Relaxed surfaces of MgBi2K4 (R-3m)

Miller indices refer to the conventional cell with roughly a = 6.2 Å, c = 29.5 Å. A slab's termination, or an adsorbate's site, needn't be the most stable one. Unless it was free, the lattice is the bulk crystal's, which may come from another functional.

A (0001) slab (4 Bi, 8 K and 2 Mg atoms), relaxed in r2SCAN:
14
Lattice="6.2025 0 0 -3.1013 5.3716 0 0 0 33.078" pbc="T T F"
K 0 0 7.92
Bi 0 3.581 8.788
K 3.101 1.791 9.838
Mg 0 3.581 11.512
K 0 0 13.337
Bi 0 3.581 14.227
K 3.101 1.791 15.27
K 0 3.581 17.808
Bi 3.101 1.791 18.851
K 0 0 19.741
Mg 3.101 1.791 21.566
K 0 3.581 23.24
Bi 3.101 1.791 24.29
K 0 0 25.158

A (10-11) slab (6 Bi, 12 K and 3 Mg atoms), relaxed in r2SCAN:
21
Lattice="6.2025 0 0 -3.1013 10.1921 0 0 0 30.2924" pbc="T T F"
K 3.101 1.855 7.773
K 0 6.291 8.879
Bi 0 2.742 9.309
Mg 0 0.027 9.668
Bi 3.101 7.595 10.364
K 3.101 4.096 11.018
K 0 8.871 11.945
K 0 2.322 13.009
K 3.101 7.171 14.072
Bi 3.101 3.603 14.64
Mg 3.101 0.944 15.146
Bi 0 8.477 15.652
K 0 4.908 16.221
K 3.101 9.757 17.283
K 3.101 3.208 18.348
K 0 7.983 19.274
Bi 0 4.484 19.929
Mg 0 1.861 20.624
Bi 3.101 9.337 20.983
K 3.101 5.788 21.413
K 3.101 0.032 22.519

A (1 0 -1 10) slab (8 Bi, 16 K and 4 Mg atoms), relaxed in r2SCAN with the first 14 atoms held:
28
Lattice="6.2025 0 0 0 20.5248 0 0 0 28.3217" pbc="T T F"
K 0 3.076 12.611
Bi 3.101 5.142 12.587
K 0 7.151 12.664
Mg 0 11.153 12.848
K 0 15.155 13.032
Bi 3.101 17.164 13.109
K 0 19.23 13.085
K 3.101 7.762 15.237
Bi 0 9.828 15.213
K 3.101 11.837 15.29
Mg 3.101 15.839 15.474
Bi 0 1.325 15.734
K 3.101 3.391 15.71
K 3.101 19.841 15.658
K 0 6.054 7.531
Bi 3.101 7.87 7.874
K 0 9.93 8.003
Mg 3.101 6.419 10.184
Bi 0 12.521 10.494
K 3.101 10.388 10.589
K 3.101 14.459 10.575
K 0 12.533 17.747
K 0 16.604 17.733
Bi 3.101 14.471 17.828
Mg 0 0.048 18.137
K 3.101 17.062 20.318
Bi 0 19.122 20.447
K 3.101 0.413 20.791

A (10-17) slab (8 Bi, 16 K and 4 Mg atoms), relaxed in r2SCAN with the first 14 atoms held:
28
Lattice="6.2025 0 0 -3.1013 16.0551 0 0 0 30.6729" pbc="T T F"
K 0 3.932 12.103
Bi 3.101 5.974 12.418
K 0 7.944 12.822
Mg 0 11.862 13.658
K 0 15.78 14.494
Bi 0 1.694 14.898
K 3.101 3.736 15.213
K 3.101 8.125 15.46
Bi 0 10.167 15.775
K 3.101 12.137 16.179
Mg 0 0 17.015
K 0 3.918 17.851
Bi 3.101 5.888 18.255
K 0 7.93 18.569
K 0 7.618 7.557
Bi 3.101 9.371 8.162
K 0 11.369 8.614
Mg 3.101 7.538 10.195
K 3.101 11.326 11.269
Bi 0 13.526 11.525
K 3.101 15.283 12.042
K 0 12.633 18.631
Bi 3.101 14.391 19.148
K 3.101 0.536 19.404
Mg 3.101 4.323 20.478
K 0 0.492 22.059
Bi 3.101 2.49 22.511
K 0 4.244 23.115
